Relaxed point defects in Cs3TaO4 (Pnma)

Each is one defect in a periodic cell, named by the atoms that it adds and removes. Nearby atoms may have rearranged, and its site needn't be the most stable one. Unless it was free, the lattice is the bulk crystal's, which may come from another functional.

One interstitial H atom (Cs24HO32Ta8, charge +1), loosely relaxed in r2SCAN:
65
Lattice="8.7967 9.3267 0 8.7967 -9.3267 0 8.7967 0 -9.7603" pbc="T T T"
Cs 19.414 -6.881 -9.656
Ta 11.004 -2.466 -9.556
Ta 19.969 -2.374 -9.597
O 16.652 3.96 -9.639
O 16.165 0.911 -9.409
O 16.049 -5.426 -9.275
O 24.821 0.793 -9.326
O 22.237 2.353 -9.336
O 13.769 2.696 -9.235
O 11.146 -2.395 -7.726
O 19.943 -2.337 -7.728
Cs 13.462 -0.076 -7.71
Cs 22.217 -0.165 -7.582
Cs 13.443 -4.535 -7.445
Cs 13.41 4.894 -7.349
Cs 9.035 -0.115 -7.153
Cs 17.803 -4.474 -7.077
Cs 17.866 -0.158 -7.137
O 15.485 -2.196 -6.969
O 15.522 7.082 -6.86
Cs 17.858 4.778 -6.826
O 11.667 0.879 -5.602
O 20.556 0.801 -5.316
O 9.003 2.304 -5.271
O 11.527 3.958 -5.27
O 11.599 -5.445 -5.227
O 17.863 2.234 -5.165
Ta 15.553 -2.258 -5.101
Ta 6.804 -2.335 -4.995
Cs 14.819 -7.138 -4.939
Cs 14.892 2.237 -4.92
Cs 11.577 -2.173 -4.849
Ta 10.804 2.312 -4.79
Cs 11.503 7.104 -4.822
Ta 10.857 -7.046 -4.645
O 17.337 -2.218 -4.561
O 14.804 -3.866 -4.543
O 8.598 -2.343 -4.49
O 14.834 5.379 -4.47
O 14.651 -0.782 -4.423
O 5.951 -0.859 -4.249
Cs 8.526 4.5 -2.985
O 10.911 2.167 -2.93
O 10.944 -7.095 -2.777
Cs 8.602 -4.854 -2.665
Cs 8.544 0.119 -2.641
Cs 17.332 0.181 -2.592
Cs 12.958 4.42 -2.386
Cs 12.981 -4.772 -2.316
Cs 13.003 0.144 -2.153
Cs 4.206 0.112 -2.095
O 6.45 2.401 -2.062
O 15.246 2.377 -2.015
O 3.906 -2.621 -0.496
O 10.323 -0.843 -0.457
O 10.345 -3.937 -0.414
O 12.944 -2.348 -0.413
O 1.505 -0.868 -0.357
Ta 6.66 2.513 -0.225
O 9.853 5.364 -0.236
Cs 7.084 -2.438 -0.075
Ta 15.213 2.363 -0.145
H 8.977 4.759 -0.073
Cs 10.547 2.168 -0.005
Cs 7.022 7.079 -0.018

One interstitial H atom (Cs24HO32Ta8, charge -1), loosely relaxed in r2SCAN:
65
Lattice="8.7967 9.3267 0 8.7967 -9.3267 0 8.7967 0 -9.7603" pbc="T T T"
Cs 19.265 -6.996 -9.697
O 16.139 0.679 -9.653
Ta 11.188 -2.352 -9.586
Ta 19.986 -2.316 -9.59
O 13.389 2.334 -9.568
O 16.156 3.963 -9.644
O 22.203 2.332 -9.321
O 16.022 -5.457 -9.208
O 24.809 0.779 -9.212
O 11.088 -2.405 -7.722
O 19.89 -2.269 -7.725
H 15.388 2.318 -7.73
Cs 13.453 -0.077 -7.569
Cs 13.457 4.728 -7.568
Cs 13.445 -4.492 -7.501
Cs 22.243 -0.179 -7.504
Cs 17.67 0.007 -7.181
Cs 17.675 4.647 -7.17
Cs 17.846 -4.462 -7.077
Cs 9.046 -0.205 -7.079
O 15.533 -2.263 -6.889
O 15.534 6.919 -6.889
O 11.608 0.784 -5.384
O 11.61 3.868 -5.39
O 11.621 -5.457 -5.333
O 20.427 0.785 -5.332
O 9.005 2.328 -5.298
O 17.81 2.32 -5.162
Ta 6.778 -2.358 -5.02
Ta 15.575 -2.312 -5.02
Cs 14.844 -7 -4.879
Cs 11.5 -2.397 -4.842
Ta 10.787 2.328 -4.754
Cs 14.788 2.325 -4.835
Cs 11.501 7.056 -4.845
Ta 19.609 2.325 -4.687
O 14.738 -3.874 -4.46
O 8.552 -2.359 -4.452
O 17.349 -2.311 -4.453
O 5.94 -0.797 -4.458
O 14.738 -0.793 -4.356
O 14.74 5.448 -4.356
O 10.875 2.33 -2.887
O 10.896 -7.001 -2.82
Cs 8.544 -4.84 -2.636
Cs 8.495 0.19 -2.639
Cs 17.342 0.165 -2.631
Cs 8.494 4.464 -2.641
Cs 12.999 -4.848 -2.164
Cs 4.206 0.175 -2.16
Cs 12.929 0.151 -2.211
Cs 12.928 4.508 -2.214
O 6.428 2.332 -2.019
O 15.28 2.33 -1.94
O 10.422 -0.773 -0.519
O 10.416 5.437 -0.522
O 10.339 -3.861 -0.427
O 1.55 -0.801 -0.421
O 4.186 -2.328 -0.334
O 12.983 -2.349 -0.341
Ta 6.454 2.327 -0.112
Ta 15.198 2.327 -0.077
Cs 7.146 -2.337 -0.039
Cs 10.447 2.333 -0.023
Cs 7.147 6.983 -0.038

One interstitial H atom (Cs24HO32Ta8, atomic moments summing to 0.3 μB), loosely relaxed in r2SCAN:
65
Lattice="8.7967 9.3267 0 8.7967 -9.3267 0 8.7967 0 -9.7603" pbc="T T T"
Cs 19.337 -6.881 -9.682
Ta 19.986 -2.351 -9.659
Cs 19.334 2.217 -9.73
H 17.849 4.778 -9.69
Cs 15.832 7.026 -9.735
Ta 11.027 -2.382 -9.592
O 16.467 3.911 -9.467
O 16.094 -5.478 -9.352
O 16.041 0.82 -9.423
O 22.251 2.336 -9.411
O 24.829 0.749 -9.314
O 13.628 2.621 -9.318
O 19.929 -2.367 -7.79
Cs 13.341 -0.102 -7.752
O 10.965 -2.519 -7.725
Cs 13.377 -4.533 -7.554
Cs 22.248 -0.146 -7.588
Cs 13.434 4.877 -7.391
Cs 17.851 -0.171 -7.168
Cs 17.809 -4.47 -7.102
Cs 9.076 -0.139 -7.129
O 15.389 -2.231 -6.996
Cs 17.796 4.799 -6.844
O 15.5 7.101 -6.826
O 11.698 0.901 -5.482
O 20.564 0.84 -5.424
O 9.022 2.335 -5.298
O 11.551 3.991 -5.33
O 11.566 -5.409 -5.213
O 17.86 2.19 -5.228
Ta 15.536 -2.299 -5.132
Ta 6.801 -2.325 -4.961
Cs 14.907 2.139 -4.961
Cs 14.865 -7.006 -4.94
Cs 11.553 -2.257 -4.884
Ta 10.811 2.376 -4.774
Cs 11.532 7.117 -4.839
O 17.345 -2.204 -4.702
Ta 19.644 2.279 -4.695
O 14.871 -3.934 -4.535
O 8.591 -2.277 -4.443
O 14.648 -0.851 -4.376
O 14.865 5.374 -4.43
O 5.918 -0.874 -4.213
O 10.885 2.314 -2.906
Cs 8.631 4.619 -2.852
O 10.916 -7.147 -2.829
Cs 8.574 -4.882 -2.7
Cs 8.544 0.195 -2.656
Cs 17.442 0.063 -2.573
Cs 12.998 4.481 -2.354
Cs 12.965 -4.801 -2.314
Cs 12.939 0.161 -2.225
Cs 4.185 0.121 -2.083
O 15.289 2.277 -2.057
O 6.479 2.442 -2.063
O 10.335 -3.869 -0.542
O 10.383 -0.788 -0.503
O 12.973 -2.365 -0.445
O 4.006 -2.592 -0.261
Ta 15.24 2.308 -0.189
Ta 6.569 2.462 -0.208
Cs 7.09 -2.391 -0.105
O 1.837 -0.588 -0.038
O 9.92 5.242 -0.047
